Relaxed structures from a DFT study of an adlayer of Cp on Si-terminated tetragonal MoSi2(112)

They can include metastable forms and reference structures, such as a clean host or a free molecule. Learned potentials proposed many of the starting structures, and made any amorphous part.

A slab (C50H50Mo32Si80), relaxed in rev-vdW-DF2 with the first 64 atoms held:
212
Lattice="12.8556 0 0 -0.0108 12.8556 0 0 0 27.5" pbc="T T F"
Si 0.033 0.033 6
Si 6.461 0.033 6
Si 3.244 3.247 6
Si 9.672 3.247 6
Si 0.028 6.461 6
Si 6.456 6.461 6
Si 3.239 9.675 6
Si 9.667 9.675 6
Si 4.03 0.817 6.673
Si 10.458 0.817 6.673
Si 0.814 4.031 6.673
Si 7.242 4.031 6.673
Si 4.025 7.245 6.673
Si 10.453 7.245 6.673
Si 0.808 10.459 6.673
Si 7.236 10.459 6.673
Mo 1.63 1.631 7.321
Mo 8.058 1.631 7.321
Mo 4.841 4.845 7.321
Mo 11.269 4.845 7.321
Mo 1.624 8.059 7.321
Mo 8.052 8.059 7.321
Mo 4.836 11.273 7.321
Mo 11.263 11.273 7.321
Si 5.657 2.445 7.968
Si 12.085 2.445 7.968
Si 2.44 5.659 7.968
Si 8.868 5.659 7.968
Si 5.652 8.873 7.968
Si 12.079 8.873 7.968
Si 2.435 12.087 7.968
Si 8.863 12.087 7.968
Si 0.015 0.015 8.641
Si 6.443 0.015 8.641
Si 3.226 3.229 8.641
Si 9.654 3.229 8.641
Si 0.01 6.443 8.641
Si 6.438 6.443 8.641
Si 3.221 9.657 8.641
Si 9.649 9.657 8.641
Mo 4.042 0.829 9.289
Mo 10.47 0.829 9.289
Mo 0.826 4.043 9.289
Mo 7.253 4.043 9.289
Mo 4.037 7.257 9.289
Mo 10.465 7.257 9.289
Mo 0.82 10.471 9.289
Mo 7.248 10.471 9.289
Si 1.642 1.643 9.937
Si 8.069 1.643 9.937
Si 4.853 4.857 9.937
Si 11.281 4.857 9.937
Si 1.636 8.071 9.937
Si 8.064 8.071 9.937
Si 4.847 11.285 9.937
Si 11.275 11.285 9.937
Si 5.639 2.427 10.609
Si 12.066 2.427 10.609
Si 2.422 5.641 10.609
Si 8.85 5.641 10.609
Si 5.633 8.855 10.609
Si 12.061 8.855 10.609
Si 2.417 12.069 10.609
Si 8.845 12.069 10.609
Mo 0.027 0.009 11.245
Mo 3.234 9.661 11.234
Mo 6.44 0.016 11.268
Mo 3.219 3.218 11.282
Mo 9.659 3.231 11.261
Mo 0.007 6.448 11.267
Mo 6.438 6.439 11.255
Mo 9.645 9.643 11.294
Si 10.449 0.816 11.906
Si 0.828 4.021 11.871
Si 7.229 4.014 11.899
Si 4.024 7.239 11.891
Si 0.796 10.451 11.899
Si 7.264 10.452 11.885
Si 4.029 0.825 12
Si 10.451 7.258 11.995
Si 11.277 4.789 12.53
Si 4.854 11.228 12.528
Si 1.629 1.59 12.672
Si 8.07 1.655 12.733
Si 4.864 4.896 12.731
Si 8.049 8.015 12.682
Si 1.638 8.074 12.678
Si 11.295 11.325 12.729
Mo 5.655 2.447 13.146
Mo 12.081 2.416 13.12
Mo 8.852 5.568 13.136
Mo 5.654 8.852 13.125
Mo 2.376 5.67 13.154
Mo 12.085 8.865 13.165
Mo 2.435 11.975 13.162
Mo 8.812 12.091 13.166
Si 0.159 0.006 13.803
Si 6.444 0.086 13.832
Si 3.16 3.429 13.779
Si 6.534 6.436 13.83
Si 0.022 6.507 13.834
Si 3.359 9.594 13.769
Si 9.64 9.863 13.816
Si 9.775 3.178 13.853
Si 0.575 4.115 14.452
Si 6.991 10.57 14.481
Si 10.799 0.482 14.634
Si 7.518 3.663 14.577
Si 4.218 7.044 14.59
Si 1.149 9.904 14.569
Si 10.635 5.994 14.723
Si 4.192 12.419 14.813
H 5.08 1.965 14.993
H 11.5 8.337 15.027
C 4.137 2.614 15.209
C 10.578 9.001 15.281
H 2.433 1.093 15.492
H 8.808 7.536 15.479
C 3.098 1.823 15.946
H 5.367 4.292 15.963
H 1.623 8.125 15.989
C 9.499 8.215 15.973
H 1.347 3.008 16.161
C 4.553 3.618 16.192
H 3.841 9.594 16.218
H 7.879 9.551 16.209
H 11.987 10.455 16.221
H 0.731 12.622 16.224
C 0.653 3.869 16.338
C 11.063 9.901 16.335
H 10.983 11.877 16.323
H 9.358 1.885 16.387
H 6.733 2.376 16.372
H 4.317 5.667 16.355
H 6.873 6.582 16.385
C 1.613 9.171 16.385
C 7.225 10.449 16.374
C 11.336 0.062 16.532
C 7.495 3.168 16.528
C 4.582 6.739 16.513
H 6.642 0.502 16.645
H 11.337 4.688 16.554
C 10.888 5.725 16.579
H 8.826 12.011 16.598
C 4.582 12.367 16.702
H 4.995 11.325 16.782
H 11.78 2.488 16.911
H 2.175 5.445 16.854
C 2.96 9.567 16.855
C 12.77 12.854 16.907
C 8.732 2.507 17.019
C 5.993 6.769 17.002
H 12.798 6.895 16.98
C 8.068 11.419 17.097
C 5.697 0.398 17.171
C 2.977 2.342 17.205
C 12.48 3.258 17.223
C 1.383 4.801 17.214
H 8.798 5.091 17.173
H 5.558 9.161 17.235
C 11.825 6.584 17.343
C 9.398 8.668 17.261
C 3.891 3.429 17.37
C 6.278 9.951 17.403
C 9.711 5.594 17.459
C 10.369 9.691 17.492
C 0.801 9.219 17.637
C 7.012 3.897 17.749
C 3.792 7.037 17.746
H 12.62 8.929 17.707
H 2.577 12.051 17.734
C 10.672 0.347 17.833
H 6.127 4.505 17.811
H 2.708 7.094 17.794
C 3.57 12.477 17.784
H 2.224 2.051 17.932
H 9.602 0.411 17.971
H 8.64 8.353 17.974
C 2.935 9.805 18.191
C 0.054 0.183 18.25
C 8.904 2.772 18.344
H 4.013 4.009 18.284
C 5.998 6.96 18.349
C 5.419 0.829 18.431
H 10.547 10.195 18.441
C 7.723 11.415 18.416
C 12.689 3.714 18.496
C 0.912 4.676 18.487
C 11.299 6.801 18.58
C 6.626 10.495 18.609
C 9.996 6.17 18.657
C 1.591 9.592 18.678
H 0.985 0.159 18.815
C 4.116 0.332 18.815
C 11.601 0.392 18.826
C 7.821 3.611 18.798
C 4.637 7.113 18.812
H 3.789 10.077 18.806
H 9.726 2.426 18.965
H 6.885 6.98 18.982
H 6.077 1.437 19.052
H 8.169 12.026 19.201
H 12.122 3.414 19.377
H 1.259 5.239 19.355
H 11.776 7.36 19.387
H 9.338 6.194 19.527
H 6.152 10.279 19.567
H 1.271 9.695 19.715
H 3.615 0.556 19.759
H 7.689 3.972 19.819
H 4.338 7.288 19.846
H 11.395 0.539 19.887

A slab (C50H50Mo32Si80), relaxed in rev-vdW-DF2 with the first 64 atoms held:
212
Lattice="12.8556 0 0 -0.0108 12.8556 0 0 0 27.5" pbc="T T F"
Si 0.033 0.033 6
Si 6.461 0.033 6
Si 3.244 3.247 6
Si 9.672 3.247 6
Si 0.028 6.461 6
Si 6.456 6.461 6
Si 3.239 9.675 6
Si 9.667 9.675 6
Si 4.03 0.817 6.673
Si 10.458 0.817 6.673
Si 0.814 4.031 6.673
Si 7.242 4.031 6.673
Si 4.025 7.245 6.673
Si 10.453 7.245 6.673
Si 0.808 10.459 6.673
Si 7.236 10.459 6.673
Mo 1.63 1.631 7.321
Mo 8.058 1.631 7.321
Mo 4.841 4.845 7.321
Mo 11.269 4.845 7.321
Mo 1.624 8.059 7.321
Mo 8.052 8.059 7.321
Mo 4.836 11.273 7.321
Mo 11.263 11.273 7.321
Si 5.657 2.445 7.968
Si 12.085 2.445 7.968
Si 2.44 5.659 7.968
Si 8.868 5.659 7.968
Si 5.652 8.873 7.968
Si 12.079 8.873 7.968
Si 2.435 12.087 7.968
Si 8.863 12.087 7.968
Si 0.015 0.015 8.641
Si 6.443 0.015 8.641
Si 3.226 3.229 8.641
Si 9.654 3.229 8.641
Si 0.01 6.443 8.641
Si 6.438 6.443 8.641
Si 3.221 9.657 8.641
Si 9.649 9.657 8.641
Mo 4.042 0.829 9.289
Mo 10.47 0.829 9.289
Mo 0.826 4.043 9.289
Mo 7.253 4.043 9.289
Mo 4.037 7.257 9.289
Mo 10.465 7.257 9.289
Mo 0.82 10.471 9.289
Mo 7.248 10.471 9.289
Si 1.642 1.643 9.937
Si 8.069 1.643 9.937
Si 4.853 4.857 9.937
Si 11.281 4.857 9.937
Si 1.636 8.071 9.937
Si 8.064 8.071 9.937
Si 4.847 11.285 9.937
Si 11.275 11.285 9.937
Si 5.639 2.427 10.609
Si 12.066 2.427 10.609
Si 2.422 5.641 10.609
Si 8.85 5.641 10.609
Si 5.633 8.855 10.609
Si 12.061 8.855 10.609
Si 2.417 12.069 10.609
Si 8.845 12.069 10.609
Mo 9.667 3.233 11.234
Mo 6.449 6.437 11.245
Mo 0.015 0.011 11.254
Mo 6.44 0.02 11.267
Mo 3.223 3.216 11.294
Mo 0.007 6.444 11.268
Mo 9.641 9.646 11.282
Mo 3.226 9.659 11.261
Si 10.458 0.812 11.892
Si 0.841 4.025 11.885
Si 7.229 4.023 11.899
Si 4.016 7.244 11.906
Si 0.795 10.442 11.898
Si 7.25 10.449 11.871
Si 4.029 0.831 11.995
Si 10.45 7.253 12.001
Si 11.287 4.8 12.528
Si 4.843 11.217 12.53
Si 1.626 1.587 12.681
Si 8.072 1.647 12.678
Si 4.873 4.898 12.728
Si 8.05 8.017 12.67
Si 1.637 8.083 12.733
Si 11.286 11.325 12.73
Mo 12.088 2.424 13.125
Mo 5.648 8.845 13.12
Mo 12.077 8.876 13.146
Mo 2.418 11.996 13.136
Mo 5.663 2.438 13.165
Mo 8.867 5.547 13.161
Mo 2.389 5.664 13.165
Mo 8.799 12.098 13.154
Si 0.112 0.008 13.829
Si 6.455 0.081 13.834
Si 9.793 3.167 13.769
Si 3.218 3.437 13.816
Si 6.581 6.434 13.804
Si 0.01 6.515 13.833
Si 9.582 9.858 13.778
Si 3.341 9.607 13.853
Si 0.567 4.145 14.482
Si 6.993 10.546 14.452
Si 10.655 0.613 14.592
Si 7.585 3.472 14.57
Si 4.365 6.915 14.634
Si 1.082 10.093 14.577
Si 4.2 12.426 14.723
Si 10.622 5.99 14.812
H 5.08 1.913 15.029
H 11.498 8.389 14.992
C 10.556 9.039 15.207
C 4.159 2.58 15.281
H 2.388 1.117 15.483
H 8.847 7.522 15.486
C 9.512 8.25 15.941
H 8.052 1.691 15.991
C 3.078 1.798 15.975
H 11.789 10.711 15.965
H 1.459 3.138 16.213
H 10.279 3.147 16.218
H 5.568 4.037 16.215
H 7.161 6.202 16.226
H 7.769 9.449 16.162
C 10.971 10.041 16.192
C 4.644 3.484 16.331
H 4.557 5.458 16.327
C 7.075 10.311 16.338
H 0.466 0.157 16.37
C 8.049 2.738 16.386
C 0.8 4.032 16.375
H 2.937 8.332 16.387
H 0.306 8.8 16.369
H 10.756 12.091 16.358
C 11.031 0.308 16.514
C 4.899 6.499 16.533
C 1.062 9.597 16.529
H 2.394 5.604 16.593
H 4.898 11.124 16.559
C 4.448 12.161 16.58
C 11.001 5.938 16.702
H 0.188 6.942 16.669
H 11.421 4.898 16.784
H 8.596 11.89 16.839
C 9.398 3.126 16.855
C 6.344 6.436 16.909
H 5.351 8.928 16.924
C 12.446 0.343 16.993
H 6.368 0.475 16.981
C 2.305 8.947 17.02
C 1.639 5.009 17.095
H 11.998 2.738 17.242
C 12.095 6.83 17.185
C 9.387 8.771 17.199
C 6.051 9.701 17.23
C 7.807 11.247 17.207
H 2.356 11.53 17.174
C 5.396 0.166 17.344
C 2.977 2.257 17.261
C 12.713 3.532 17.407
C 10.304 9.856 17.368
C 3.948 3.28 17.489
C 3.269 12.032 17.46
C 7.236 2.794 17.637
H 6.198 2.512 17.708
H 8.987 5.608 17.713
C 10.249 0.605 17.753
H 9.166 0.657 17.81
C 9.977 6.039 17.774
C 4.236 6.787 17.834
C 0.572 10.321 17.75
H 12.537 10.922 17.813
H 8.631 8.481 17.924
H 2.219 1.945 17.975
H 3.166 6.851 17.972
C 9.374 3.367 18.191
C 12.46 0.537 18.339
C 6.473 6.622 18.252
C 2.474 9.212 18.345
H 10.424 10.434 18.282
H 4.126 3.788 18.436
C 1.295 5.007 18.414
C 11.802 7.256 18.443
C 6.266 10.162 18.5
C 7.343 11.127 18.483
C 4.869 0.384 18.581
C 0.204 4.082 18.611
C 8.028 3.164 18.678
C 3.555 12.609 18.657
C 11.103 0.685 18.813
H 10.229 3.637 18.805
H 7.404 6.599 18.816
C 5.165 6.833 18.826
C 10.497 6.75 18.813
C 1.384 10.041 18.799
H 0.497 0.56 18.966
H 3.3 8.873 18.966
H 12.449 7.867 19.071
H 1.739 5.622 19.197
H 7.693 11.693 19.347
H 5.346 0.943 19.387
H 5.704 9.865 19.385
H 2.897 12.634 19.528
H 12.587 3.866 19.57
H 7.709 3.272 19.715
H 10.811 0.86 19.849
H 9.986 6.969 19.752
H 1.248 10.401 19.82
H 4.959 6.982 19.887

A slab (Mo32Si80), relaxed in rev-vdW-DF2 with the first 64 atoms held:
112
Lattice="12.8556 0 0 -0.0108 12.8556 0 0 0 27.5" pbc="T T F"
Si 0.033 0.033 6
Si 6.461 0.033 6
Si 3.244 3.247 6
Si 9.672 3.247 6
Si 0.028 6.461 6
Si 6.456 6.461 6
Si 3.239 9.675 6
Si 9.667 9.675 6
Si 4.03 0.817 6.673
Si 10.458 0.817 6.673
Si 0.814 4.031 6.673
Si 7.242 4.031 6.673
Si 4.025 7.245 6.673
Si 10.453 7.245 6.673
Si 0.808 10.459 6.673
Si 7.236 10.459 6.673
Mo 1.63 1.631 7.321
Mo 8.058 1.631 7.321
Mo 4.841 4.845 7.321
Mo 11.269 4.845 7.321
Mo 1.624 8.059 7.321
Mo 8.052 8.059 7.321
Mo 4.836 11.273 7.321
Mo 11.263 11.273 7.321
Si 5.657 2.445 7.968
Si 12.085 2.445 7.968
Si 2.44 5.659 7.968
Si 8.868 5.659 7.968
Si 5.652 8.873 7.968
Si 12.079 8.873 7.968
Si 2.435 12.087 7.968
Si 8.863 12.087 7.968
Si 0.015 0.015 8.641
Si 6.443 0.015 8.641
Si 3.226 3.229 8.641
Si 9.654 3.229 8.641
Si 0.01 6.443 8.641
Si 6.438 6.443 8.641
Si 3.221 9.657 8.641
Si 9.649 9.657 8.641
Mo 4.042 0.829 9.289
Mo 10.47 0.829 9.289
Mo 0.826 4.043 9.289
Mo 7.253 4.043 9.289
Mo 4.037 7.257 9.289
Mo 10.465 7.257 9.289
Mo 0.82 10.471 9.289
Mo 7.248 10.471 9.289
Si 1.642 1.643 9.937
Si 8.069 1.643 9.937
Si 4.853 4.857 9.937
Si 11.281 4.857 9.937
Si 1.636 8.071 9.937
Si 8.064 8.071 9.937
Si 4.847 11.285 9.937
Si 11.275 11.285 9.937
Si 5.639 2.427 10.609
Si 12.066 2.427 10.609
Si 2.422 5.641 10.609
Si 8.85 5.641 10.609
Si 5.633 8.855 10.609
Si 12.061 8.855 10.609
Si 2.417 12.069 10.609
Si 8.845 12.069 10.609
Mo 0.025 0.023 11.257
Mo 6.452 0.023 11.258
Mo 3.235 3.237 11.258
Mo 9.664 3.236 11.257
Mo 0.019 6.451 11.258
Mo 6.447 6.45 11.257
Mo 3.23 9.664 11.257
Mo 9.658 9.665 11.257
Si 4.023 0.817 11.849
Si 10.451 0.817 11.849
Si 0.806 4.031 11.848
Si 7.234 4.031 11.849
Si 4.018 7.245 11.849
Si 10.445 7.245 11.849
Si 0.801 10.459 11.849
Si 7.229 10.459 11.849
Si 1.642 1.623 12.732
Si 8.07 1.623 12.733
Si 4.853 4.837 12.732
Si 11.281 4.837 12.734
Si 1.636 8.051 12.733
Si 8.065 8.051 12.732
Si 4.848 11.264 12.734
Si 11.275 11.264 12.731
Mo 5.615 2.403 13.171
Mo 12.044 2.401 13.171
Mo 2.398 5.617 13.171
Mo 8.827 5.615 13.171
Mo 5.611 8.829 13.171
Mo 12.037 8.831 13.171
Mo 2.394 12.043 13.171
Mo 8.82 12.044 13.171
Si 3.265 3.205 13.855
Si 9.697 3.201 13.855
Si 0.049 6.419 13.856
Si 6.479 6.416 13.855
Si 3.263 9.63 13.855
Si 9.687 9.633 13.855
Si 0.047 12.843 13.855
Si 6.471 12.847 13.855
Si 4.108 0.618 14.326
Si 10.545 0.609 14.325
Si 0.892 3.832 14.326
Si 7.327 3.824 14.325
Si 4.11 7.038 14.325
Si 10.53 7.047 14.326
Si 0.893 10.253 14.326
Si 7.314 10.26 14.327
